Relaxed structures: Pm-3m NiAl(111) on Fm-3m Cu(111)

3 cells of NiAl(111) on 7 of Cu(111), with [1-21] along [2-31]; the film is strained by −4.6% and −4.6% in the plane and +2.5% along its normal. The learned potential PET-MAD placed the film on the substrate, for up to three pairs of terminations. DFT then relaxed up to 6 Å on each side of the interface, with the rest of the substrate held and the rest of the film rigid, and the same atoms of each slab alone.

The interface (21 Al, 42 Cu and 21 Ni atoms), relaxed in r2SCAN+rVV10:
84
Lattice="-1.262 6.5574 0 -5.0479 -4.3716 0 0 0 35.84" pbc="T T F"
Cu -5.047 -1.462 6.503
Cu -2.523 -1.462 6.503
Cu -3.785 0.724 6.503
Cu -1.261 0.724 6.503
Cu -5.047 2.91 6.503
Cu -2.523 2.91 6.503
Cu -1.261 5.095 6.503
Cu -5.048 -2.92 8.531
Cu -3.786 -0.734 8.531
Cu -1.262 -0.734 8.531
Cu -5.048 1.452 8.531
Cu -2.524 1.452 8.531
Cu -3.786 3.638 8.531
Cu -1.262 3.638 8.531
Cu -3.781 -2.184 10.563
Cu -5.043 0.002 10.563
Cu -2.519 0.002 10.563
Cu -6.305 2.188 10.563
Cu -3.781 2.188 10.563
Cu -1.257 2.188 10.563
Cu -2.519 4.374 10.563
Cu -5.05 -1.453 12.623
Cu -2.536 -1.451 12.607
Cu -3.783 0.724 12.622
Cu -1.26 0.731 12.591
Cu -5.044 2.903 12.605
Cu -2.511 2.924 12.606
Cu -1.255 5.106 12.622
Cu -5.04 -2.935 14.627
Cu -1.266 -0.726 14.625
Cu -2.502 1.461 14.626
Cu -3.779 3.638 14.627
Cu -3.812 -0.741 14.701
Cu -5.016 1.426 14.699
Cu -1.245 3.67 14.698
Cu -3.805 -2.253 16.679
Cu -2.533 0.016 16.652
Cu -3.699 2.186 16.678
Cu -1.216 2.193 16.652
Cu -2.552 4.426 16.679
Cu -1.255 6.522 16.653
Cu -5.032 -0.001 17.371
Ni -2.871 -1.306 18.65
Ni -4.982 2.517 18.647
Ni -2.183 3.15 18.649
Al -5.055 -2.147 18.93
Al -3.16 1.048 18.928
Al -1.825 5.461 18.928
Ni -5.03 0 20.085
Ni -1.246 0.723 20.308
Ni -3.768 3.639 20.373
Al -2.955 -0.737 20.999
Al -5.438 2.166 20.998
Al -1.657 2.934 20.998
Ni -4.614 -2.2 21.839
Ni -3.342 1.457 21.833
Ni -2.096 5.104 21.834
Al -5.035 -0.001 22.674
Al -1.25 0.726 22.739
Al -3.773 3.641 22.76
Ni -2.946 -0.723 23.522
Ni -5.454 2.168 23.521
Ni -1.655 2.922 23.519
Al -4.617 -2.187 24.407
Al -3.355 1.456 24.407
Al -2.093 5.099 24.407
Ni -5.039 -0.002 25.252
Ni -1.253 0.727 25.252
Ni -3.777 3.641 25.252
Al -2.935 -0.731 26.089
Al -5.459 2.184 26.089
Al -1.673 2.912 26.089
Ni -4.617 -2.187 26.924
Ni -3.356 1.456 26.924
Ni -2.094 5.099 26.924
Al -5.038 0 27.829
Al -1.252 0.728 27.829
Al -3.776 3.643 27.829
Ni -2.935 -0.73 28.575
Ni -5.459 2.185 28.575
Ni -1.673 2.913 28.575
Al -4.617 -2.185 29.459
Al -3.355 1.458 29.459
Al -2.093 5.101 29.459

The strained slab of Pm-3m NiAl(111) alone (21 Al and 21 Ni atoms), relaxed in r2SCAN+rVV10:
42
Lattice="-1.262 6.5574 0 -5.0479 -4.3716 0 0 0 24" pbc="T T F"
Ni -2.918 -0.734 6.586
Ni -5.442 2.181 6.586
Ni -1.656 2.91 6.586
Al -3.338 1.452 7.15
Al -4.6 -2.191 7.15
Al -2.076 5.095 7.15
Ni -5.022 -0.005 8.023
Ni -1.236 0.724 8.023
Ni -3.76 3.638 8.023
Al -2.92 -0.733 8.925
Al -5.444 2.182 8.925
Al -1.658 2.91 8.925
Ni -4.604 -2.189 9.737
Ni -3.343 1.454 9.736
Ni -2.081 5.097 9.737
Al -5.028 -0.003 10.607
Al -1.242 0.726 10.607
Al -3.766 3.64 10.607
Ni -2.923 -0.732 11.435
Ni -5.447 2.183 11.435
Ni -1.662 2.911 11.435
Al -4.61 -2.187 12.311
Al -3.348 1.456 12.311
Al -2.086 5.098 12.311
Ni -5.032 -0.002 13.156
Ni -1.246 0.726 13.156
Ni -3.77 3.641 13.156
Al -2.928 -0.731 13.994
Al -5.452 2.183 13.994
Al -1.666 2.912 13.994
Ni -4.611 -2.188 14.828
Ni -3.349 1.455 14.828
Ni -2.087 5.098 14.828
Al -5.031 -0.001 15.733
Al -1.245 0.728 15.733
Al -3.769 3.642 15.733
Ni -2.928 -0.731 16.479
Ni -5.452 2.184 16.479
Ni -1.666 2.912 16.479
Al -4.61 -2.186 17.363
Al -3.348 1.457 17.363
Al -2.086 5.1 17.363

The interface (21 Al, 42 Cu and 21 Ni atoms), relaxed in r2SCAN+rVV10:
84
Lattice="-1.262 6.5574 0 -5.0479 -4.3716 0 0 0 35.84" pbc="T T F"
Cu -5.047 -1.462 6.54
Cu -2.523 -1.462 6.54
Cu -3.785 0.724 6.54
Cu -1.261 0.724 6.54
Cu -5.047 2.91 6.54
Cu -2.523 2.91 6.54
Cu -1.261 5.095 6.54
Cu -5.048 -2.92 8.568
Cu -3.786 -0.734 8.568
Cu -1.262 -0.734 8.568
Cu -5.048 1.452 8.568
Cu -2.524 1.452 8.568
Cu -3.786 3.638 8.568
Cu -1.262 3.638 8.568
Cu -3.781 -2.184 10.6
Cu -5.043 0.002 10.6
Cu -2.519 0.002 10.6
Cu -6.305 2.188 10.6
Cu -3.781 2.188 10.6
Cu -1.257 2.188 10.6
Cu -2.519 4.374 10.6
Cu -2.522 -1.453 12.607
Cu -5.039 -1.47 12.654
Cu -1.279 0.736 12.653
Cu -3.785 0.765 12.655
Cu -5.071 2.903 12.656
Cu -2.507 2.935 12.654
Cu -1.232 5.091 12.659
Cu -1.228 -0.755 14.623
Cu -3.766 -0.687 14.615
Cu -3.81 3.637 14.62
Cu -5.108 -2.961 14.732
Cu -2.525 1.54 14.733
Cu -1.179 3.611 14.748
Cu -5.042 1.461 14.825
Cu -3.813 -2.122 16.543
Cu -2.446 0.013 16.554
Cu -2.547 4.327 16.566
Cu -4.934 -0.01 16.921
Cu -3.794 2.289 16.913
Cu -1.316 6.509 16.925
Cu -1.246 2.208 17.43
Al -4.123 -2.958 18.678
Al -3.008 0.751 18.68
Al -1.607 4.493 18.68
Ni -3.28 2.958 19.544
Ni -4.612 -0.744 19.556
Ni -0.841 0.074 19.552
Al -2.493 -1.424 20.32
Al -5.016 1.493 20.333
Al -1.232 2.22 20.341
Ni -4.173 -2.878 21.16
Ni -2.913 0.76 21.159
Ni -1.653 4.408 21.158
Al -4.601 -0.697 22.048
Al -0.817 0.039 22.048
Al -3.332 2.951 22.046
Ni -5.022 1.495 22.845
Ni -2.498 -1.422 22.864
Ni -1.235 2.221 22.89
Al -4.178 -2.881 23.733
Al -2.924 0.764 23.732
Al -1.656 4.413 23.732
Ni -4.605 -0.691 24.594
Ni -0.819 0.037 24.594
Ni -3.343 2.952 24.594
Al -2.501 -1.419 25.445
Al -5.025 1.495 25.445
Al -1.239 2.224 25.445
Ni -4.184 -2.877 26.271
Ni -2.922 0.766 26.271
Ni -1.66 4.409 26.271
Al -4.605 -0.691 27.101
Al -0.819 0.038 27.101
Al -3.343 2.952 27.101
Ni -2.502 -1.42 27.972
Ni -5.026 1.495 27.972
Ni -1.24 2.223 27.972
Al -4.184 -2.877 28.854
Al -2.922 0.766 28.854
Al -1.66 4.409 28.854
Ni -4.604 -0.692 29.433
Ni -0.819 0.037 29.433
Ni -3.342 2.951 29.433

The strained slab of Pm-3m NiAl(111) alone (21 Al and 21 Ni atoms), relaxed in r2SCAN+rVV10:
42
Lattice="-1.262 6.5574 0 -5.0479 -4.3716 0 0 0 24" pbc="T T F"
Al -4.162 -2.875 6.563
Al -2.9 0.768 6.563
Al -1.638 4.41 6.563
Ni -4.582 -0.69 7.486
Ni -0.796 0.039 7.486
Ni -3.32 2.953 7.486
Al -2.48 -1.418 8.217
Al -5.003 1.496 8.217
Al -1.218 2.225 8.218
Ni -4.161 -2.876 9.091
Ni -2.899 0.767 9.091
Ni -1.637 4.41 9.091
Al -4.586 -0.689 9.974
Al -0.8 0.04 9.974
Al -3.324 2.954 9.974
Ni -2.485 -1.417 10.798
Ni -5.008 1.498 10.798
Ni -1.222 2.226 10.799
Al -4.169 -2.873 11.657
Al -2.907 0.77 11.657
Al -1.645 4.413 11.657
Ni -4.593 -0.687 12.523
Ni -0.807 0.042 12.523
Ni -3.331 2.956 12.523
Al -2.489 -1.415 13.374
Al -5.013 1.5 13.374
Al -1.227 2.228 13.374
Ni -4.172 -2.872 14.2
Ni -2.91 0.771 14.2
Ni -1.648 4.414 14.2
Al -4.593 -0.686 15.03
Al -0.807 0.043 15.03
Al -3.331 2.957 15.03
Ni -2.49 -1.415 15.902
Ni -5.014 1.499 15.902
Ni -1.228 2.228 15.902
Al -4.172 -2.872 16.783
Al -2.91 0.771 16.783
Al -1.648 4.414 16.783
Ni -4.592 -0.687 17.363
Ni -0.806 0.041 17.363
Ni -3.33 2.956 17.363
